Relaxed crystal structures

Pr5GeSi2 (I4/mcm), relaxed in r2SCAN:
{"group": "I4/mcm", "cell": {"a": 7.911, "c": 14.094}, "sites": [["Pr", "4c", 0, 0, 0], ["Pr", "16l", 0.1772, 0.6772, 0.1453], ["Ge", "4a", 0, 0, 0.25], ["Si", "8h", 0.3867, 0.8867, 0]]}

Y5GeSi2 (I4/mcm), relaxed in r2SCAN:
{"group": "I4/mcm", "cell": {"a": 7.595, "c": 13.592}, "sites": [["Y", "4c", 0, 0, 0], ["Y", "16l", 0.1687, 0.6687, 0.1437], ["Ge", "4a", 0, 0, 0.25], ["Si", "8h", 0.3716, 0.8716, 0]]}

Tb4GeSi3 (Pmm2), relaxed in r2SCAN:
{"group": "Pmm2", "cell": {"a": 3.867, "b": 4.306, "c": 10.611}, "sites": [["Tb", "1a", 0, 0, 0], ["Tb", "1b", 0, 0.5, 0.497], ["Tb", "1c", 0.5, 0, 0.2778], ["Tb", "1d", 0.5, 0.5, 0.7787], ["Ge", "1a", 0, 0, 0.7175], ["Si", "1b", 0, 0.5, 0.2134], ["Si", "1c", 0.5, 0, 0.5583], ["Si", "1d", 0.5, 0.5, 0.0622]]}

Y4GeSi3 (Pmm2), relaxed in r2SCAN:
{"group": "Pmm2", "cell": {"a": 3.865, "b": 4.29, "c": 10.599}, "sites": [["Y", "1a", 0, 0, 0], ["Y", "1b", 0, 0.5, 0.4969], ["Y", "1c", 0.5, 0, 0.2781], ["Y", "1d", 0.5, 0.5, 0.7791], ["Ge", "1a", 0, 0, 0.7179], ["Si", "1b", 0, 0.5, 0.2137], ["Si", "1c", 0.5, 0, 0.5581], ["Si", "1d", 0.5, 0.5, 0.0622]]}

Pr5GeSi2 (I4/mcm), relaxed in PBEsol:
{"group": "I4/mcm", "cell": {"a": 7.823, "c": 13.698}, "sites": [["Pr", "4c", 0, 0, 0], ["Pr", "16l", 0.1784, 0.6784, 0.1464], ["Ge", "4a", 0, 0, 0.25], ["Si", "8h", 0.3858, 0.8858, 0]]}

MgGeSi (Cmcm), relaxed in r2SCAN:
{"group": "Cmcm", "cell": {"a": 3.431, "b": 18.259, "c": 3.616}, "sites": [["Mg", "4c", 0, 0.1249, 0.25], ["Ge", "4c", 0, 0.4537, 0.25], ["Si", "4c", 0, 0.7454, 0.25]]}
